Relaxed structures from a DFT study of interstitial H in amorphous In-Ga-Zn oxide (In:Ga:Zn = 3:1:1)

They can include metastable forms and reference structures, such as a clean host or a free molecule. Learned potentials proposed many of the starting structures, and made any amorphous part.

A periodic cell (Ga14HIn42O98Zn14, charge +1), relaxed in r2SCAN:
169
Lattice="12.9117 0 0 0 12.9117 0 0 0 12.9117" pbc="T T T"
O 10.627 3.131 0.001
O 0.618 3.418 0.042
O 2.428 5.439 0.031
O 7.808 2.876 0.057
O 12.349 6.066 0.288
O 10.105 7.973 0.271
In 12.077 1.736 0.524
O 2.143 8.258 0.454
O 4.912 8.974 0.743
O 10.866 12.785 0.675
O 9.038 5.63 0.751
O 7.954 12.483 0.792
In 6.042 11.225 0.865
Zn 8.591 9.097 0.976
In 3.662 6.909 1.122
O 3.785 11.49 1.139
O 0.783 0.541 1.164
O 12.057 9.569 1.272
In 3.86 0.711 1.454
In 6.965 1.529 1.499
In 0.897 5.177 1.514
Ga 7.224 6.164 1.489
In 12.749 11.59 1.464
O 2.998 2.698 1.742
In 9.271 3.728 1.651
In 10.914 6.498 1.681
Zn 0.85 8.604 1.852
O 5.426 6.359 2.102
O 5.71 0.112 2.298
O 9.304 10.284 2.336
O 7.612 7.841 2.366
In 9.519 12.476 2.356
O 8.938 1.746 2.499
O 5.884 3.114 2.512
O 10.957 4.557 2.491
O 0.231 6.971 2.718
O 7.864 4.924 2.825
O 2.829 5.748 2.791
In 5.567 8.546 2.806
O 1.106 10.399 2.822
O 6.367 10.487 2.915
Zn 2.996 11.011 2.903
In 4.064 4.025 3.026
In 1.47 1.96 3.143
Zn 10.98 9.666 3.061
O 12.212 1.775 3.18
O 11.403 11.742 3.187
O 2.823 0.147 3.26
O 0.835 4.07 3.334
O 3.602 9.141 3.252
O 10.216 7.479 3.361
Zn 8.066 10.239 3.842
Ga 6.746 4.007 3.989
Zn 6.184 12.233 3.959
In 11.791 3.698 4.141
O 8.242 12.219 4.228
In 1.373 6.066 4.332
In 8.345 7.244 4.274
Zn 9.135 2.091 4.396
O 3.19 2.716 4.545
In 12.135 0.119 4.624
O 11.8 9.058 4.75
O 5.156 4.609 4.803
Ga 11.324 7.315 4.849
In 0.744 9.924 4.846
O 7.282 2.445 4.874
O 5.656 8.219 5.011
O 12.203 5.756 5.064
O 1.097 0.937 5.179
In 3.28 0.666 5.311
O 9.951 3.636 5.293
O 7.524 5.687 5.33
In 3.682 8.815 5.308
O 1.734 7.917 5.392
O 8.214 9.094 5.385
O 5.06 12.541 5.418
O 10.374 0.922 5.473
O 2.589 10.66 5.509
Zn 5.682 6.353 5.725
O 12.753 11.503 5.942
O 9.952 7.187 6.138
In 9.092 12.361 6.149
O 12.404 3.071 6.195
In 3.54 3.973 6.28
O 1.676 5.069 6.274
Ga 6.999 2.162 6.636
In 9.035 5.073 6.626
O 3.937 6.193 6.635
Ga 0.808 1.956 6.693
Zn 6.564 9.069 6.801
Ga 9.544 8.907 6.868
O 10.047 10.738 6.852
Zn 10.544 2.446 6.952
In 12.62 5.064 6.996
O 2.578 2.147 7.132
O 7.584 0.395 7.21
O 5.322 1.761 7.269
In 2.179 7.096 7.421
Ga 2.526 10.662 7.378
O 7.967 3.399 7.545
O 3.406 9.009 7.534
In 5.448 12.464 7.464
O 6.086 7.242 7.609
O 3.249 12.339 7.619
In 11.991 10.775 7.707
O 10.822 4.415 7.812
O 0.142 6.912 7.828
O 5.864 10.497 7.932
O 4.567 4.173 8.146
O 8.245 9.078 8.164
O 1.021 10.198 8.327
O 10.053 1.16 8.363
O 0.278 1.302 8.367
Ga 4.815 6.013 8.417
O 11.005 8.929 8.477
O 8.732 5.802 8.602
In 2.256 0.812 8.866
Ga 5.046 2.588 8.918
In 7.412 7.398 9.199
In 8.075 0.738 9.32
Zn 7.418 4.26 9.259
O 3.328 6.836 9.265
Zn 4.061 8.721 9.421
H 12.268 3.314 9.455
Ga 10.156 4.824 9.471
In 12.198 7.471 9.624
O 11.864 11.608 9.614
O 5.962 12.81 9.567
In 11.586 0.788 9.75
O 6.155 5.687 9.791
In 9.613 9.832 9.824
O 3.75 1.801 9.913
O 6.67 2.498 9.907
In 6.389 10.754 10.035
O 11.623 3.416 10.169
O 8.374 11.568 10.153
O 5.856 8.731 10.313
In 0.829 10.572 10.437
O 0.722 6.072 10.485
O 2.148 12.364 10.451
O 10.889 6.089 10.615
O 8.712 8.104 10.634
O 8.91 4.194 10.706
O 2.619 9.244 10.738
O 9.402 1.077 11.014
O 12.551 8.881 11.122
In 4.417 0.208 11.153
In 2.298 7.086 11.329
O 12.707 0.969 11.495
In 12.45 4.754 11.644
Zn 5.392 5.574 11.569
O 4.981 11.167 11.672
Zn 6.138 2.695 11.839
Ga 9.237 2.743 11.777
In 9.115 6.545 11.846
O 10.273 10.405 11.757
O 4.669 3.879 11.949
O 4.339 7.119 11.964
Ga 1.334 0.123 12.13
Ga 5.98 8.354 12.211
In 9.322 12.17 12.154
O 2.875 1.131 12.437
O 6.932 6.697 12.537
Ga 11.376 9.16 12.524
O 1.106 11.179 12.548
In 2.789 3.315 12.615
O 7.237 9.757 12.697
In 3.182 10.037 12.661
O 5.535 1.074 12.757

A periodic cell (Ga14HIn42O98Zn14, charge +1), relaxed in HSE06:
169
Lattice="12.9117 0 0 0 12.9117 0 0 0 12.9117" pbc="T T T"
O 10.577 3.083 0.024
O 7.782 2.886 0.065
O 2.412 5.446 0.053
O 12.312 6.02 0.313
O 10.123 7.974 0.274
In 12.063 1.729 0.402
O 2.166 8.27 0.463
O 10.858 12.776 0.645
O 4.923 9.012 0.73
O 9.037 5.633 0.76
O 7.956 12.474 0.788
In 6.041 11.205 0.869
Zn 8.602 9.085 1.003
O 0.731 0.577 1.142
In 3.647 6.895 1.131
O 3.778 11.505 1.12
O 12.065 9.602 1.251
In 3.867 0.721 1.444
In 6.962 1.512 1.482
In 0.887 5.177 1.512
Ga 7.215 6.176 1.503
In 12.742 11.618 1.453
O 2.967 2.688 1.742
In 9.252 3.716 1.651
In 10.886 6.469 1.691
Zn 0.846 8.62 1.842
O 5.417 6.427 2.098
O 5.709 0.096 2.274
O 9.315 10.295 2.348
In 9.523 12.482 2.336
O 7.617 7.836 2.397
O 8.918 1.733 2.503
O 5.819 3.049 2.521
O 10.904 4.547 2.533
O 0.26 6.966 2.701
O 7.799 4.868 2.781
O 2.844 5.731 2.808
In 5.559 8.553 2.804
O 1.092 10.42 2.822
O 6.357 10.483 2.917
Zn 2.982 11.019 2.873
In 4.022 3.992 3.047
Zn 11.007 9.7 3.043
In 1.438 1.949 3.13
O 2.812 0.175 3.236
O 11.405 11.781 3.174
O 12.225 1.77 3.289
O 0.816 4.071 3.305
O 3.607 9.163 3.251
O 10.212 7.458 3.362
Zn 8.059 10.251 3.833
Ga 6.708 3.95 3.955
Zn 6.176 12.246 3.952
In 11.794 3.701 4.155
O 8.237 12.219 4.231
In 1.374 6.068 4.32
In 8.357 7.277 4.299
Zn 9.148 2.078 4.405
O 3.153 2.73 4.557
In 12.132 0.11 4.658
O 11.833 9.048 4.699
O 5.159 4.589 4.795
Ga 11.324 7.322 4.838
In 0.751 9.932 4.84
O 7.293 2.441 4.883
O 5.628 8.216 5.014
O 12.211 5.769 5.059
O 1.114 0.9 5.21
In 3.28 0.691 5.278
O 9.966 3.621 5.314
O 7.552 5.717 5.324
In 3.669 8.824 5.293
O 1.749 7.907 5.386
O 8.199 9.111 5.391
O 5.044 12.57 5.415
O 10.367 0.898 5.505
O 2.577 10.646 5.524
Zn 5.686 6.342 5.713
O 12.723 11.47 5.944
O 9.966 7.22 6.134
In 9.083 12.335 6.138
O 12.43 3.083 6.216
In 3.535 3.979 6.29
O 1.677 5.075 6.255
Ga 7.019 2.152 6.642
In 9.029 5.06 6.624
O 3.946 6.161 6.645
Ga 0.837 1.963 6.688
Zn 6.542 9.054 6.809
Ga 9.525 8.914 6.869
O 10.045 10.731 6.86
Zn 10.558 2.453 6.964
In 12.624 5.08 6.984
O 2.606 2.137 7.125
O 7.613 0.391 7.22
O 5.352 1.748 7.28
In 2.2 7.089 7.41
Ga 2.529 10.643 7.389
O 7.97 3.401 7.542
O 3.413 8.994 7.527
In 5.442 12.469 7.459
O 6.08 7.231 7.619
In 11.992 10.743 7.717
O 3.268 12.301 7.657
O 10.832 4.447 7.809
O 0.178 6.894 7.854
O 5.879 10.514 7.922
O 4.567 4.156 8.148
O 8.243 9.052 8.175
O 1.025 10.18 8.334
O 10.071 1.198 8.412
O 0.322 1.313 8.365
Ga 4.815 5.993 8.419
O 10.999 8.936 8.505
O 8.732 5.795 8.594
In 2.283 0.797 8.856
Ga 5.057 2.577 8.917
In 7.406 7.373 9.196
In 8.075 0.72 9.328
Zn 7.438 4.251 9.267
O 3.338 6.831 9.261
Zn 4.069 8.706 9.421
H 12.282 3.328 9.476
Ga 10.171 4.846 9.472
In 12.215 7.499 9.622
O 11.921 11.614 9.593
O 5.973 12.812 9.559
In 11.635 0.76 9.695
O 6.155 5.676 9.793
In 9.57 9.789 9.834
O 3.766 1.778 9.904
O 6.669 2.502 9.914
In 6.376 10.762 10.019
O 8.363 11.54 10.146
O 11.646 3.481 10.182
O 5.861 8.744 10.325
In 0.846 10.577 10.438
O 2.156 12.365 10.447
O 0.745 6.14 10.51
O 10.9 6.122 10.604
O 8.686 8.068 10.64
O 8.931 4.204 10.71
O 2.634 9.255 10.751
O 9.325 1.065 11.037
O 12.557 8.902 11.12
In 4.428 0.212 11.158
In 2.323 7.117 11.341
O 12.722 0.959 11.442
In 12.498 4.807 11.617
Zn 5.39 5.584 11.57
O 10.263 10.401 11.731
O 5.001 11.186 11.67
Zn 6.112 2.712 11.842
Ga 9.201 2.739 11.776
In 9.133 6.544 11.863
O 4.64 3.894 11.956
O 4.338 7.123 11.987
Ga 1.348 0.124 12.113
In 9.306 12.155 12.144
Ga 5.998 8.363 12.221
O 2.874 1.136 12.436
Ga 11.374 9.175 12.514
O 1.109 11.198 12.546
In 2.778 3.319 12.627
O 6.933 6.701 12.556
O 7.252 9.751 12.723
In 3.201 10.041 12.66
O 5.519 1.089 12.758
O 0.616 3.425 12.894

A periodic cell (Ga14In42O98Zn14), relaxed in r2SCAN:
168
Lattice="12.9117 0 0 0 12.9117 0 0 0 12.9117" pbc="T T T"
O 7.928 2.834 0.028
O 0.672 3.406 0.034
O 2.47 5.441 0.041
O 10.668 3.11 0.161
O 12.31 5.962 0.259
O 10.119 7.95 0.264
O 2.143 8.262 0.465
In 12.128 1.731 0.61
O 10.916 12.767 0.694
O 9.027 5.641 0.791
O 4.908 8.947 0.759
O 8.004 12.462 0.78
In 6.075 11.224 0.871
Zn 8.613 9.077 0.975
In 3.677 6.925 1.123
O 0.841 0.528 1.215
O 3.813 11.491 1.151
O 12.073 9.561 1.278
In 3.916 0.725 1.467
In 7.027 1.515 1.455
In 0.904 5.167 1.475
Ga 7.229 6.158 1.51
In 12.771 11.581 1.473
O 3.033 2.71 1.745
In 9.257 3.717 1.667
In 10.925 6.48 1.68
Zn 0.864 8.607 1.877
O 5.425 6.333 2.117
O 5.769 0.108 2.286
O 9.316 10.269 2.346
O 7.613 7.834 2.388
In 9.539 12.46 2.364
O 8.955 1.716 2.53
O 5.895 3.079 2.507
O 10.893 4.588 2.578
O 0.229 6.952 2.691
O 2.837 5.766 2.799
In 5.58 8.55 2.823
O 1.124 10.4 2.846
O 7.852 4.912 2.854
O 6.387 10.488 2.927
Zn 3.016 11.024 2.916
In 4.095 4.061 3.007
In 1.503 1.967 3.136
Zn 10.993 9.647 3.06
O 12.231 1.783 3.155
O 11.422 11.731 3.198
O 2.886 0.158 3.274
O 0.838 4.074 3.315
O 3.62 9.155 3.272
O 10.236 7.482 3.37
Zn 8.085 10.236 3.862
Ga 6.747 3.962 3.986
Zn 6.216 12.248 3.964
In 11.805 3.7 4.155
In 1.37 6.056 4.326
In 8.372 7.246 4.29
O 8.266 12.207 4.253
Zn 9.155 2.098 4.41
O 3.21 2.747 4.532
In 12.155 0.125 4.617
O 11.824 9.052 4.743
O 5.185 4.61 4.806
O 7.294 2.426 4.894
Ga 11.342 7.311 4.863
In 0.744 9.945 4.881
O 5.666 8.224 5.023
O 12.226 5.755 5.092
O 1.12 0.946 5.151
In 3.32 0.708 5.317
O 9.965 3.631 5.324
In 3.687 8.811 5.327
O 7.558 5.713 5.37
O 1.74 7.91 5.391
O 8.241 9.096 5.408
O 5.082 12.552 5.422
O 10.403 0.928 5.463
O 2.594 10.656 5.537
Zn 5.711 6.355 5.736
O 12.746 11.525 5.966
O 12.43 3.067 6.191
O 9.993 7.205 6.17
In 9.123 12.386 6.175
In 3.554 3.984 6.275
O 1.686 5.067 6.289
O 3.951 6.203 6.628
Ga 0.831 1.945 6.686
Ga 7.017 2.165 6.66
In 9.064 5.078 6.656
Zn 6.596 9.07 6.807
Ga 9.591 8.923 6.899
O 10.069 10.757 6.875
Zn 10.566 2.458 6.971
In 12.634 5.044 7.039
O 2.612 2.123 7.104
O 7.592 0.396 7.224
O 5.332 1.766 7.276
In 2.179 7.09 7.419
Ga 2.532 10.663 7.406
In 5.469 12.466 7.47
O 7.974 3.407 7.564
O 6.089 7.253 7.62
O 3.403 9.005 7.556
O 3.284 12.324 7.652
O 10.836 4.404 7.837
O 0.148 6.91 7.844
In 11.985 10.902 7.786
O 5.898 10.501 7.931
O 4.566 4.179 8.146
O 8.27 9.063 8.18
O 10.063 1.141 8.334
O 0.314 1.244 8.328
O 1.015 10.241 8.349
Ga 4.812 6.021 8.419
O 11.028 8.979 8.522
O 8.744 5.783 8.623
In 2.273 0.799 8.876
Ga 5.058 2.597 8.925
In 7.424 7.383 9.204
In 8.107 0.742 9.335
Zn 7.42 4.28 9.279
O 3.315 6.829 9.265
Zn 4.053 8.71 9.45
Ga 10.161 4.739 9.528
In 12.201 7.458 9.644
O 5.977 12.814 9.574
O 11.925 11.761 9.675
In 11.619 1.028 9.788
O 6.137 5.698 9.794
O 3.757 1.813 9.916
O 6.689 2.503 9.895
In 9.589 9.8 9.864
In 6.397 10.759 10.043
O 8.385 11.567 10.169
O 5.856 8.738 10.32
O 11.205 3.292 10.391
O 0.71 6.023 10.509
In 0.817 10.612 10.458
O 2.193 12.373 10.483
O 10.89 6.09 10.59
O 8.682 8.084 10.676
O 8.795 4.358 10.834
O 2.612 9.245 10.753
O 9.427 1.106 11.015
O 12.571 8.882 11.134
In 4.449 0.225 11.162
In 2.278 7.069 11.339
O 12.761 1.022 11.552
In 12.396 4.631 11.591
Zn 5.398 5.574 11.585
Ga 9.469 2.841 11.702
O 5.003 11.173 11.688
Zn 6.256 2.724 11.849
In 9.102 6.473 11.835
O 10.28 10.396 11.775
O 4.728 3.859 11.959
O 4.333 7.124 11.95
In 9.395 12.21 12.14
Ga 1.369 0.142 12.155
Ga 5.985 8.344 12.217
O 2.922 1.131 12.462
Ga 11.386 9.143 12.531
In 2.834 3.315 12.609
O 6.917 6.686 12.558
O 1.125 11.193 12.568
O 5.582 1.09 12.747
O 7.236 9.733 12.721
In 3.192 10.043 12.668

A periodic cell (Ga14HIn42O98Zn14, charge -1), relaxed in r2SCAN:
169
Lattice="12.9117 0 0 0 12.9117 0 0 0 12.9117" pbc="T T T"
O 0.652 3.449 0.04
O 2.432 5.468 0.021
O 10.623 3.061 0.144
O 12.286 6.01 0.215
O 10.067 8.032 0.245
O 2.11 8.282 0.47
In 12.139 1.773 0.639
O 8.988 5.639 0.733
O 10.925 12.797 0.733
O 8.041 12.499 0.845
O 4.838 8.792 0.852
In 6.104 11.347 0.871
In 3.68 6.917 1.114
Zn 8.531 9.063 1.053
O 0.852 0.575 1.238
O 12.049 9.626 1.226
O 3.856 11.495 1.206
Ga 7.156 6.052 1.421
In 3.942 0.762 1.476
In 7.065 1.534 1.486
In 0.875 5.215 1.455
In 12.783 11.626 1.488
In 10.889 6.509 1.616
O 3.091 2.767 1.729
In 9.263 3.718 1.657
O 5.344 5.794 1.786
Zn 0.815 8.643 1.873
O 5.785 0.151 2.329
O 7.403 7.738 2.346
O 9.308 10.268 2.372
In 9.555 12.477 2.433
O 10.919 4.607 2.508
O 8.988 1.732 2.595
O 6.012 3.033 2.577
O 0.205 6.958 2.646
O 2.852 5.85 2.815
O 1.113 10.442 2.847
In 4.226 4.168 2.879
O 7.899 4.962 2.895
In 5.564 8.759 2.871
O 6.49 10.584 2.941
Zn 11.009 9.704 3.029
Zn 2.991 11.107 2.967
In 1.528 2.035 3.13
O 12.222 1.805 3.182
O 11.441 11.775 3.232
O 2.892 0.22 3.266
O 0.843 4.106 3.274
O 10.155 7.442 3.32
O 3.61 9.268 3.327
Zn 8.161 10.244 3.965
Zn 6.317 12.321 4.011
In 11.807 3.734 4.115
Ga 6.813 3.963 4.053
In 8.296 7.088 4.168
In 1.379 6.096 4.305
O 8.327 12.205 4.381
Zn 9.168 1.989 4.517
O 3.248 2.832 4.462
O 11.954 8.952 4.512
In 12.153 0.167 4.684
O 5.211 4.663 4.759
Ga 11.319 7.289 4.768
In 0.717 10.006 4.908
O 7.332 2.436 4.979
O 12.241 5.759 5.039
O 5.604 8.21 4.991
O 1.143 1.009 5.137
In 3.379 0.827 5.273
O 9.999 3.617 5.31
O 8.165 8.908 5.327
O 7.548 5.639 5.411
O 1.73 7.922 5.401
In 3.654 8.826 5.362
O 5.068 12.565 5.398
O 2.571 10.669 5.564
O 10.403 0.878 5.662
Zn 5.719 6.37 5.745
O 12.801 11.599 6.039
O 12.493 3.134 6.147
O 10.058 7.132 6.146
In 3.593 4.045 6.211
O 1.695 5.095 6.281
O 10.311 10.444 6.265
In 9.198 12.188 6.4
O 3.952 6.234 6.619
Ga 0.917 2.044 6.659
In 9.101 5.08 6.667
Ga 7.086 2.166 6.753
Ga 9.6 8.837 6.803
Zn 6.606 9.062 6.769
Zn 10.706 2.53 6.934
O 2.714 2.13 7.033
In 12.638 5.114 7.011
O 7.629 0.425 7.274
O 5.364 1.772 7.276
In 2.164 7.106 7.427
Ga 2.46 10.661 7.428
In 5.441 12.474 7.441
O 8.088 3.397 7.625
O 6.085 7.269 7.615
O 3.388 9.019 7.578
O 3.277 12.283 7.71
O 10.871 4.451 7.842
O 0.128 6.963 7.838
In 11.851 10.935 7.802
O 5.933 10.516 7.895
O 4.601 4.191 8.098
O 8.271 9.075 8.06
H 10.567 1.619 8.327
O 0.946 10.16 8.326
O 0.426 1.487 8.36
Ga 4.815 6.027 8.416
O 10.98 9.053 8.549
O 9.647 11.933 8.488
O 8.753 5.821 8.618
In 2.299 0.809 8.862
Ga 5.054 2.61 8.916
In 7.437 7.416 9.183
Zn 7.42 4.255 9.304
O 3.297 6.804 9.257
In 8.067 0.358 9.382
Ga 10.157 4.785 9.525
Zn 4.003 8.671 9.463
In 12.149 7.553 9.621
O 12.241 11.948 9.606
O 5.86 12.773 9.554
In 9.449 10.037 9.727
In 11.738 1.11 9.782
O 6.147 5.705 9.78
O 3.737 1.859 9.916
O 6.657 2.483 9.898
In 6.192 10.719 10.066
O 5.805 8.699 10.33
O 11.225 3.339 10.398
In 0.855 10.636 10.432
O 0.68 6.079 10.475
O 2.254 12.412 10.509
O 10.86 6.152 10.583
O 8.673 8.213 10.623
O 8.055 11.506 10.618
O 8.8 4.356 10.811
O 2.607 9.267 10.771
O 9.487 1.087 10.86
In 4.392 0.232 11.16
O 12.61 8.907 11.152
In 2.218 7.118 11.361
O 12.791 1.08 11.588
Ga 9.464 2.821 11.643
In 12.403 4.686 11.558
Zn 5.368 5.565 11.563
O 10.376 10.527 11.619
O 4.905 11.154 11.737
Zn 6.239 2.672 11.83
In 9.072 6.579 11.796
O 4.726 3.837 11.949
O 4.298 7.121 11.916
Ga 1.382 0.172 12.166
Ga 5.926 8.323 12.243
In 9.422 12.251 12.192
O 2.926 1.166 12.49
O 6.913 6.704 12.489
Ga 11.344 9.227 12.469
In 2.821 3.35 12.605
O 1.155 11.233 12.583
In 3.157 10.066 12.723
O 5.604 1.01 12.751
O 7.121 9.706 12.85
O 7.935 2.791 12.906

A periodic cell (Ga14HIn42O98Zn14, charge -1), relaxed in HSE06:
169
Lattice="12.9117 0 0 0 12.9117 0 0 0 12.9117" pbc="T T T"
O 7.851 2.825 0.026
O 0.631 3.46 0.012
O 10.55 2.991 0.114
O 2.396 5.484 0.071
O 12.234 5.98 0.214
O 10.071 8.035 0.253
In 12.123 1.771 0.534
O 2.127 8.303 0.483
O 8.987 5.632 0.728
O 10.913 12.793 0.707
O 8.038 12.501 0.832
O 4.84 8.757 0.882
In 6.102 11.341 0.888
In 3.678 6.902 1.132
Zn 8.525 9.05 1.077
O 0.805 0.609 1.225
O 12.055 9.657 1.215
O 3.86 11.495 1.193
In 0.823 5.219 1.448
Ga 7.143 6.029 1.426
In 3.949 0.775 1.464
In 7.047 1.527 1.495
In 12.778 11.653 1.482
In 10.857 6.491 1.616
O 3.074 2.769 1.735
In 9.268 3.708 1.662
O 5.331 5.733 1.738
Zn 0.813 8.662 1.87
O 5.783 0.13 2.317
O 7.379 7.705 2.379
O 9.313 10.274 2.379
In 9.553 12.486 2.412
O 10.929 4.584 2.488
O 8.972 1.723 2.587
O 5.952 2.969 2.605
O 0.221 6.96 2.627
In 4.21 4.172 2.885
O 7.873 4.887 2.857
O 2.902 5.886 2.872
In 5.557 8.774 2.892
O 1.096 10.471 2.856
Zn 11.032 9.748 3.019
O 6.49 10.583 2.951
Zn 2.98 11.124 2.951
In 1.506 2.043 3.115
O 2.893 0.249 3.235
O 0.841 4.124 3.248
O 11.436 11.816 3.219
O 12.235 1.817 3.251
O 10.147 7.411 3.323
O 3.621 9.31 3.351
Ga 6.792 3.915 4.03
Zn 8.165 10.265 3.968
Zn 6.314 12.331 4.018
In 11.819 3.749 4.114
In 8.299 7.128 4.194
In 1.386 6.109 4.292
O 8.333 12.215 4.383
Zn 9.181 1.994 4.515
O 3.226 2.868 4.454
O 11.972 8.951 4.481
In 12.159 0.182 4.693
O 5.227 4.649 4.759
Ga 11.319 7.3 4.761
In 0.708 10.027 4.913
O 7.349 2.433 4.992
O 12.251 5.775 5.028
O 5.578 8.211 4.997
O 1.168 0.995 5.131
In 3.403 0.877 5.22
O 10.019 3.625 5.296
O 8.153 8.929 5.334
O 7.576 5.663 5.396
O 1.731 7.915 5.408
In 3.634 8.827 5.363
O 5.061 12.603 5.408
O 2.547 10.652 5.597
O 10.41 0.88 5.676
Zn 5.726 6.365 5.736
O 12.766 11.597 6.033
O 12.528 3.143 6.15
O 10.064 7.153 6.137
In 3.593 4.063 6.204
O 1.699 5.102 6.266
O 10.311 10.44 6.272
In 9.218 12.187 6.39
Ga 0.961 2.051 6.633
O 3.96 6.224 6.618
In 9.094 5.071 6.666
Ga 7.111 2.15 6.766
Ga 9.592 8.843 6.8
Zn 6.598 9.052 6.795
Zn 10.731 2.545 6.921
O 2.758 2.111 7.001
In 12.643 5.125 6.99
O 7.655 0.41 7.275
O 5.402 1.761 7.304
In 2.178 7.089 7.424
Ga 2.464 10.635 7.454
In 5.438 12.481 7.452
O 8.116 3.381 7.622
O 6.094 7.255 7.621
O 3.386 8.999 7.586
O 10.873 4.469 7.806
In 11.847 10.943 7.816
O 3.312 12.225 7.781
O 0.156 6.933 7.869
O 5.955 10.535 7.901
O 4.585 4.188 8.086
O 8.281 9.041 8.073
O 0.487 1.489 8.332
H 10.593 1.606 8.349
O 0.94 10.174 8.345
Ga 4.817 6.018 8.413
O 9.647 11.891 8.476
O 8.759 5.79 8.624
O 10.994 9.063 8.563
In 2.327 0.781 8.845
Ga 5.049 2.621 8.917
In 7.447 7.383 9.181
Zn 7.444 4.251 9.307
O 3.305 6.792 9.25
In 8.103 0.272 9.361
Ga 10.207 4.752 9.521
Zn 3.997 8.646 9.485
In 12.162 7.569 9.623
O 12.255 11.987 9.587
O 5.902 12.774 9.567
In 11.814 1.17 9.741
In 9.447 9.996 9.732
O 6.146 5.704 9.778
O 3.748 1.823 9.898
O 6.609 2.553 9.93
In 6.183 10.714 10.066
O 11.381 3.379 10.316
O 5.8 8.706 10.354
In 0.846 10.658 10.435
O 0.696 6.148 10.513
O 2.256 12.414 10.513
O 10.864 6.162 10.56
O 8.665 8.18 10.623
O 8.06 11.446 10.607
O 8.857 4.304 10.791
O 2.604 9.279 10.788
O 9.403 1.074 10.875
O 12.599 8.934 11.147
In 4.398 0.232 11.159
In 2.219 7.157 11.403
In 12.437 4.72 11.521
O 12.815 1.075 11.555
Zn 5.349 5.575 11.553
O 10.362 10.517 11.615
Ga 9.311 2.764 11.691
O 4.91 11.165 11.736
Zn 6.151 2.69 11.839
In 9.095 6.575 11.802
O 4.648 3.864 11.936
O 4.281 7.124 11.932
Ga 1.398 0.174 12.156
In 9.409 12.231 12.182
Ga 5.928 8.314 12.262
O 2.924 1.174 12.493
O 6.917 6.7 12.499
Ga 11.341 9.237 12.472
In 2.787 3.363 12.635
O 1.157 11.251 12.588
In 3.163 10.073 12.722
O 5.576 1.024 12.764
O 7.103 9.7 12.889
